Relaxed structures: amorphous Si39B31Al15Ti15 oxide

A learned potential made each cell by melting and quenching, and DFT then relaxed it at 0 K.

A cell of the glass, with its volume free (Al5B11O62Si14Ti5), relaxed in r2SCAN+rVV10:
97
Lattice="10.8633 0 0 0 10.8633 0 0 0 10.8633" pbc="T T T"
B 4.566 6.62 0.016
O 2.862 2.935 0.075
B 4.877 10.626 0.076
O 10.68 0.4 0.222
O 8.831 4.24 0.19
O 4.873 5.296 0.212
O 6.122 10.132 0.267
O 1.943 5.11 0.502
O 3.708 10.085 0.501
Si 9.219 5.782 0.569
B 1.173 6.239 0.842
O 1.736 7.467 0.858
O 0.388 2.923 0.954
O 10.735 5.969 1.109
O 4.625 7.492 1.078
Ti 3.872 4.268 1.242
B 8.004 1.471 1.34
Ti 3.177 8.514 1.329
O 7.888 8.611 1.347
Si 10.75 1.451 1.435
O 5.151 3.136 1.777
O 8.306 6.262 1.853
O 9.219 1.578 1.999
O 6.859 1.521 2.066
B 8.013 7.579 2.194
O 0.996 0.879 2.479
B 5.805 2.194 2.548
O 3.295 5.462 2.536
O 3.153 8.748 3.092
O 2.837 2.659 3.385
O 7.887 7.685 3.556
Si 1.694 1.554 3.776
O 5.287 1.908 3.789
B 3.36 5.154 3.852
O 7.791 4.316 4.101
O 5.291 8.838 4.103
O 4.495 4.466 4.248
B 3.917 8.864 4.216
Al 8.189 6.008 4.322
Si 4.145 2.88 4.38
O 7.74 1.944 4.524
O 0.511 2.362 4.489
O 7.675 10.414 4.507
O 2.469 0.505 4.716
B 8.231 3.224 4.748
O 2.325 5.374 4.711
B 8.314 0.735 4.823
O 9.798 6.291 4.911
Ti 6.886 8.84 4.89
O 9.548 0.693 5.441
O 6.912 6.57 5.448
O 3.31 9.048 5.416
Si 10.359 2.095 5.715
O 9.256 3.308 5.687
O 3.778 2.699 5.934
Si 3.033 10.533 6.001
Si 1.908 5.546 6.27
Si 10.541 6.48 6.303
O 1.238 7.046 6.296
O 4.499 0.21 6.497
O 6.542 9.276 6.648
Si 6.047 6 6.697
O 5.584 4.447 6.76
O 0.38 4.927 6.751
O 4.802 7.001 6.949
O 0.287 2.237 7.078
O 1.904 10.498 7.122
Si 4.17 3.724 7.152
O 2.995 4.874 7.229
O 9.618 7.115 7.416
Si 5.651 10.419 7.449
Al 10.64 3.61 8.023
O 6.906 6.338 8.049
O 6.583 0.63 8.197
B 1.361 0.198 8.254
O 4.223 2.885 8.495
O 9.09 4.586 8.453
Al 8.59 6.348 8.548
O 4.833 9.514 8.544
O 0.029 10.757 8.504
Ti 5.329 7.758 8.582
O 2.107 0.915 9.124
O 9.505 2.312 9.16
O 0.881 3.895 9.323
O 6.938 3.209 9.445
Ti 9.614 0.375 9.648
Al 3.423 1.864 9.615
Si 8.486 3.535 9.61
Al 6.509 1.545 9.678
O 4.088 7.012 9.667
O 6.625 7.923 9.913
O 8.504 9.785 9.892
O 8.995 6.718 10.174
O 4.867 1.053 10.339
O 7.915 1.257 10.848
Si 1.377 3.666 10.787
Si 7.326 9.085 10.754

A cell of the glass, with its volume free (Al5B11O64Si14Ti6), relaxed in r2SCAN+rVV10:
100
Lattice="11.3013 0 0 0 11.3013 0 0 0 11.3013" pbc="T T T"
O 0.817 0.209 0.078
Al 10.468 0.765 0.125
O 5.631 6.768 0.297
B 10.9 7.946 0.327
O 3.806 4.829 0.354
O 10.07 2.433 0.621
O 4.719 0.299 0.926
O 2.482 9.508 0.889
O 7.995 8.809 1.098
O 10.296 4.771 1.235
Si 4.709 5.836 1.232
O 0.212 7.199 1.318
O 9.727 10.999 1.336
O 7.715 3.896 1.681
Al 9.31 3.222 2.039
O 3.751 6.86 2.019
Si 10.677 6.066 2.129
Ti 3.377 8.627 2.178
Ti 8.487 10.169 2.172
O 6.956 0.033 2.342
O 5.629 4.969 2.255
Si 5.321 11.121 2.301
B 6.623 4.045 2.419
O 4.878 9.614 2.583
O 9.348 6.717 2.805
O 8.716 1.814 3.118
O 0.282 5.551 3.379
O 5.089 0.94 3.504
O 0.215 1.021 3.566
Al 7.029 1.416 3.631
O 6.436 3.204 3.594
O 10.403 3.482 3.576
O 2.434 8.632 3.665
B 1.031 0.005 3.792
O 2.41 0.219 3.787
B 8.604 6.561 3.948
O 8.95 9.724 3.891
B 11.183 4.486 4.132
O 0.575 10.049 4.103
Al 10.133 1.779 4.197
O 8.108 5.332 4.304
B 1.308 8.922 4.358
O 8.378 7.595 4.784
Ti 3.767 0.575 4.856
B 9.065 8.797 4.877
O 7.175 0.776 5.247
Ti 6.919 4.266 5.158
O 0.922 8.047 5.311
O 0.205 4.408 5.44
O 4.348 10.302 5.397
O 9.719 1.42 5.817
O 9.846 8.954 5.991
O 7.724 3.069 6.127
Si 8.189 1.473 6.299
O 3.161 1.585 6.258
O 5.835 5.158 6.253
O 5.947 7.925 6.446
Si 11.151 8.15 6.527
Ti 4.733 9.227 6.795
Si 11.181 5.013 6.904
O 10.896 6.607 6.917
B 2.262 1.186 7.246
O 1.94 11.146 7.255
O 9.819 4.312 7.431
Ti 6.386 6.475 7.42
O 3.123 8.807 7.505
O 7.983 0.99 7.814
O 1.138 4.639 7.828
O 0.494 8.978 7.755
O 8.133 6.262 7.865
O 5.509 10.293 7.992
O 1.681 2.039 8.122
Si 1.895 9.735 8.058
Si 8.745 4.875 8.519
O 7.375 3.993 8.616
Si 1.62 3.49 8.868
O 5.488 6.861 8.961
O 3.142 3.871 9.289
Si 8.111 0.844 9.423
B 6.798 3.284 9.631
O 2.115 9.98 9.629
Si 5.652 10.507 9.584
O 4.653 0.459 9.91
O 9.601 0.656 9.925
O 7.185 10.887 9.918
O 9.439 4.821 9.954
O 7.349 2.134 10.105
O 0.658 3.474 10.148
O 5.64 3.78 10.144
Si 5.951 7.646 10.301
O 7.56 7.819 10.268
O 5.267 9.129 10.371
Si 4.093 3.676 10.562
Al 10.507 3.905 10.96
O 0.182 8.986 11.029
B 4.39 1.02 11.125
Si 1.406 10.057 11.085
O 9.652 7.565 11.236
O 3.832 2.241 11.274
B 8.404 8.088 11.297

A cell of the glass, with its volume free (Al6B12O65Si14Ti5), relaxed in r2SCAN+rVV10:
102
Lattice="11.0051 0 0 0 11.0051 0 0 0 11.0051" pbc="T T T"
Ti 9.331 10.872 0.171
Si 4.274 0.356 0.271
O 7.299 8.136 0.251
O 9.593 7.564 0.407
B 8.577 8.671 0.386
Ti 2.49 8.674 0.535
O 0.117 10.904 0.502
O 2.766 10.753 0.576
O 9.101 1.718 0.807
O 0.538 5.835 0.807
O 0.631 2.585 1.016
O 5.922 6.09 0.958
Si 10.818 7.149 1.403
O 0.967 8.333 1.353
O 8.711 9.73 1.383
O 5.123 0.607 1.61
Ti 1.331 0.743 1.551
O 3.903 8.392 1.601
Al 10.147 2.568 1.965
B 6.544 6.191 2.208
B 5.527 1.602 2.47
O 2.731 1.744 2.558
O 9.4 3.939 2.573
O 7.574 5.407 2.574
O 4.838 2.776 2.686
B 3.475 2.904 2.783
O 10.849 1.22 2.889
O 10.249 6.939 2.852
O 3.541 6.329 2.959
O 6.012 7.151 3.028
Si 4.469 7.651 2.975
O 1.865 10.434 3.024
O 6.726 1.447 3.095
O 2.9 4.069 3.162
B 8.631 4.829 3.235
B 7.295 0.297 3.576
B 3.107 5.295 3.732
O 6.609 10.151 3.825
O 8.607 0.398 3.89
O 10.756 9.851 3.98
Si 10.161 0.363 4.112
B 1.217 9.643 4.11
Al 2.735 0.615 4.159
O 4.393 8.662 4.241
Al 10.572 7.75 4.322
O 1.319 8.213 4.387
O 4.373 0.271 4.525
O 8.894 5.088 4.583
Si 5.265 9.97 4.72
O 2.138 1.966 5.037
O 0.16 3.706 4.958
O 2.814 5.567 5.043
O 9.178 8.132 5.222
O 1.786 10.368 5.275
O 10.603 1.174 5.438
Si 10.21 4.885 5.501
O 0.082 6.293 5.487
Si 0.736 2.355 5.646
Ti 1.874 6.788 6
O 5.724 9.79 6.286
O 8.105 10.154 6.439
Si 9.239 8.994 6.546
O 10.726 9.662 6.786
Si 1.317 9.917 6.784
O 9.909 4.493 7.033
B 6.855 10.077 6.997
O 2.124 8.532 7.087
O 0.944 2.525 7.25
O 2.117 6.223 7.638
O 1.808 0.056 7.777
O 8.918 8.029 7.803
O 3.501 2.088 7.984
Si 1.946 1.624 8.163
O 6.798 10.328 8.349
O 7.845 3.978 8.429
Si 9.398 4.479 8.543
O 6.07 1.53 8.584
Al 2.121 7.634 8.76
B 6.974 0.553 8.896
Si 4.722 2.325 9.005
O 5.177 3.887 9.059
O 0.469 8.145 9.156
O 9.731 5.848 9.281
Ti 9.811 7.698 9.327
Si 6.66 4.381 9.509
O 9.964 3.295 9.637
O 6.787 5.987 9.569
O 3.129 8.955 9.62
O 8.049 0.893 9.717
O 1.46 1.797 9.667
O 5.136 7.831 9.888
B 4.495 9.016 9.917
O 1.603 4.611 10.128
O 9.041 9.373 10.099
Al 8.443 2.508 10.394
Al 0.691 3.161 10.352
O 5.008 10.18 10.42
O 4.259 1.747 10.461
O 2.279 6.883 10.518
Si 6.299 7.035 10.696
O 7.15 3.558 10.806
B 1.499 5.75 10.817

A cell of the glass, with its volume free (Al5B11O64Si14Ti6), relaxed in r2SCAN+rVV10:
100
Lattice="10.8641 0 0 0 10.8641 0 0 0 10.8641" pbc="T T T"
O 6.281 10.747 0.04
O 9.357 0.907 0.265
Si 2.848 1.986 0.281
B 8.31 3.999 0.435
O 8.626 5.313 0.467
O 9.924 7.628 0.535
Si 8.46 6.907 0.63
B 3.327 7.95 0.745
O 3.129 0.54 0.883
O 1.234 5.269 1.108
O 3.28 3.157 1.335
B 6.574 10.216 1.259
O 3.9 6.878 1.38
O 0.381 10.212 1.383
O 8.525 3.217 1.534
O 2.267 8.609 1.457
Ti 9.565 0.001 1.737
Ti 0.241 8.138 1.827
O 7.896 10.049 1.752
Al 2.124 10.393 1.798
O 7.881 7.276 2.09
O 5.677 9.648 2.096
B 9.458 2.977 2.475
Al 0.699 5.024 2.716
Si 3.648 3.676 2.767
O 4.668 4.911 2.789
O 10.489 3.674 2.881
Si 4.307 6.482 2.873
O 9.207 1.588 3.034
Ti 6.833 8.45 3.026
O 10.036 8.949 3.016
O 0.066 6.663 3.053
O 2.173 0.058 3.447
O 2.228 4.221 3.521
O 5.544 7.287 3.486
O 6.537 1.217 3.654
O 4.245 2.575 3.737
O 3.043 6.714 3.88
Si 7.957 1.808 4.159
O 7.824 3.413 4.169
Ti 9.361 7.459 4.241
O 8.501 5.858 4.357
O 7.906 8.595 4.454
Si 5.251 1.658 4.575
O 3.403 9.116 4.764
Si 2.929 10.642 4.828
O 4.392 0.436 5.07
Si 2.106 4.122 5.223
Si 7.799 4.689 5.199
Si 3.182 7.635 5.222
O 1.591 2.626 5.421
O 0.894 5.182 5.414
O 8.345 1.069 5.505
O 5.922 2.456 5.822
O 6.341 5.19 5.767
O 10.186 7.297 5.841
O 3.499 4.499 5.963
O 4.478 7.055 6.019
O 2.027 0.184 6.116
O 1.85 7.547 6.077
Si 0.646 6.522 6.352
O 8.696 4.128 6.454
Si 1.294 1.54 6.605
O 10.585 1.21 6.72
Ti 4.847 5.536 6.78
Si 9.064 0.792 6.914
B 5.652 2.63 7.164
O 8.954 10.071 7.208
O 4.64 1.911 7.666
O 6.348 3.588 7.865
O 0.71 6.067 7.881
O 7.827 8.121 7.873
O 3.837 8.926 7.871
O 1.732 2.25 7.964
O 8.316 1.609 8.131
B 8.22 9.396 8.128
Ti 8.192 3.897 8.169
O 3.162 6.111 8.288
B 4.308 10.044 8.433
O 5.622 6.679 8.453
O 8.04 5.617 8.585
O 5.701 10.129 8.655
O 3.526 0.231 8.8
B 3.963 1.526 8.794
B 1.816 5.965 8.776
Si 7.19 6.97 8.813
Al 4.031 7.533 8.878
O 10.048 3.137 9.088
Al 0.92 3.021 9.289
O 7.914 10.015 9.338
O 1.623 4.621 9.608
B 6.6 10.299 9.647
Al 8.953 1.92 9.784
O 3.81 2.34 9.864
O 1.616 6.731 10.064
O 7.852 3.298 10.203
O 7.387 7.406 10.375
O 3.824 8.306 10.426
B 1.462 5.53 10.696
O 1.296 2.18 10.758

A cell of the glass, with its volume free (Al6B10O62Si14Ti5), relaxed in r2SCAN+rVV10:
97
Lattice="11.0897 0 0 0 11.0897 0 0 0 11.0897" pbc="T T T"
O 3.499 4.139 0.077
O 5.85 4.198 0.136
O 9.398 6.163 0.156
O 1.539 1.548 0.431
O 4.281 1.06 0.498
Si 7.199 3.435 0.615
O 10.085 10.71 0.626
Al 4.44 9.702 1.4
O 6.87 2.133 1.493
O 7.96 4.489 1.581
Si 9.186 5.517 1.609
Al 5.434 1.309 1.765
O 4.412 8.015 1.758
Ti 2.54 1.044 1.86
O 2.904 10.418 1.875
B 9.688 10.375 1.87
O 10.484 4.748 2.206
O 8.371 10.475 2.217
O 5.742 10.653 2.268
O 8.813 6.741 2.655
O 10.663 9.876 2.696
O 4.215 2.016 2.856
O 2.151 7.128 2.952
Si 3.734 7.5 3.111
O 1.282 1.341 3.163
Si 7.093 10.274 3.162
B 0.07 4.838 3.386
O 5.377 4.008 3.472
O 4.44 6.144 3.626
O 7.052 8.704 3.617
B 4.684 2.905 3.839
B 5.495 5.325 3.792
O 0.798 3.825 3.886
B 10.613 9.437 3.966
O 0.019 6.041 4.089
Ti 7.86 7.169 4.073
Si 1.184 7.154 4.244
O 3.787 8.702 4.197
O 6.696 5.844 4.254
O 6.973 0.219 4.353
Si 0.762 2.273 4.409
O 0.464 8.585 4.466
O 9.55 9.788 4.788
O 3.734 0.057 5.13
O 4.526 2.6 5.15
O 10.473 1.983 5.159
O 7.682 2.241 5.309
B 7.123 1.053 5.45
O 1.983 2.132 5.465
O 2.104 6.806 5.532
Si 4.048 9.584 5.509
Si 3.442 1.535 5.732
O 9.047 7.399 5.662
O 5.627 9.367 5.847
Al 9.158 2.638 6.143
O 9.391 4.409 6.199
Si 9.316 8.977 6.18
O 6.675 0.543 6.681
Ti 9.864 5.946 6.816
B 1.837 6.345 6.788
O 3.244 9.154 6.808
O 8.003 9.41 6.962
Si 6.512 10.049 7.008
O 0.557 6.047 7.147
O 10.596 9.099 7.12
O 3.56 1.533 7.34
O 1.349 0.024 7.507
O 2.91 6.194 7.635
O 8.805 2.094 7.781
Si 0.418 9.928 8.182
Si 2.444 0.91 8.313
O 8.996 6.404 8.311
O 5.85 9.71 8.432
Al 3.05 9.196 8.497
O 1.403 8.877 8.88
Ti 7.697 1.738 9.148
Si 3.419 6.317 9.15
O 1.819 2.061 9.225
O 10.612 10.797 9.185
O 3.345 10.88 9.176
O 5.899 1.457 9.302
O 3.994 7.878 9.307
O 4.685 5.364 9.506
Al 5.648 8.561 9.737
O 8.151 0.139 9.941
Ti 8.599 7.139 9.934
Al 4.85 0.327 10.073
O 6.84 7.391 10.094
O 9.24 8.801 10.093
O 2.233 5.912 10.188
Si 9.479 10.397 10.253
O 8.058 3.048 10.39
B 1.51 2.437 10.512
B 4.709 4.552 10.635
O 1.228 3.785 10.698
B 2.283 4.633 10.707
O 5.138 9.803 10.866

A cell of the glass, with its volume free (Al5B11O62Si14Ti5), relaxed in r2SCAN+rVV10:
97
Lattice="10.7469 0 0 0 10.7469 0 0 0 10.7469" pbc="T T T"
O 6.135 5.814 0.073
O 0.036 7.749 0.117
O 2.701 9.559 0.052
O 4.512 3.683 0.311
O 1.125 3.775 0.331
O 9.117 9.935 0.396
O 6.756 0.663 0.511
Si 4.659 5.312 0.534
Si 9.333 8.369 0.525
O 0.517 1.179 0.6
Al 9.537 0.737 0.994
O 8.467 5.436 1.217
B 0.894 7.438 1.161
O 8.847 2.317 1.31
O 1.217 6.16 1.438
B 6.111 1.211 1.588
Si 2.541 9.496 1.644
Ti 1.217 4.443 1.992
O 1.381 8.436 1.972
O 4.984 0.642 2.107
B 0.909 1.044 2.073
B 7.887 2.79 2.1
O 4.566 5.7 2.125
O 9.328 7.912 2.145
O 6.603 2.344 2.176
O 2.113 0.223 2.275
O 3.917 9.047 2.372
O 10.423 0.39 2.531
O 1.311 2.313 2.641
O 2.752 4.429 2.915
Ti 8.695 5.744 2.937
B 3.686 5.43 3.14
O 8.112 3.795 3.156
O 10.525 4.848 3.179
B 8.514 8.235 3.243
Si 4.806 10.142 3.172
O 7.646 7.152 3.438
Ti 2.844 1.689 3.715
O 6.186 9.694 3.787
O 4.395 2.591 3.995
O 8.722 9.313 4.011
Al 9.679 0.051 4.116
O 8.635 1.434 4.2
O 3.777 0.021 4.313
O 3.652 6.088 4.34
Si 8.303 2.917 4.625
Si 10.549 4.948 4.848
O 9.555 6.249 4.854
O 0.268 0.09 5.186
O 1.973 1.766 5.252
O 6.841 2.986 5.291
O 9.602 3.68 5.267
Si 5.235 2.687 5.399
O 1.243 5.205 5.485
Ti 6.874 9.414 5.594
B 0.782 1.189 5.761
Ti 2.756 6.27 5.927
O 2.486 8.016 5.937
O 4.618 4.046 6.051
Al 4.1 10.67 6.115
O 7.615 7.962 6.208
O 4.915 1.443 6.34
Al 8.783 6.748 6.424
O 5.29 9.44 6.353
O 7.872 10.712 6.508
O 0.142 1.905 6.724
O 7.927 5.306 6.762
B 1.997 9.057 6.819
O 2.583 10.26 6.844
O 4.088 5.984 7.483
O 10.092 6.919 7.52
Si 4.726 4.465 7.591
O 0.9 8.712 7.553
B 0.584 7.363 7.711
B 8.009 0.127 7.844
O 8.646 3.023 7.859
Si 9.892 1.987 7.978
Si 7.783 4.39 8.032
O 1.66 6.494 7.953
O 6.172 4.163 8.232
O 9.199 0.587 8.389
O 3.697 3.642 8.529
O 6.988 10.61 8.715
Al 3.158 6.743 8.859
O 3.554 8.401 8.922
O 0.127 2.429 9.163
O 8.266 5.111 9.405
O 5.179 1.644 9.484
Si 4.044 2.726 9.819
Si 5.972 0.283 9.859
B 3.735 9.264 9.919
O 2.679 1.908 10.131
O 4.947 9.853 10.161
Si 1.15 2.347 10.363
O 3.558 6.026 10.371
O 8.144 7.558 10.516
Si 7.713 5.995 10.614
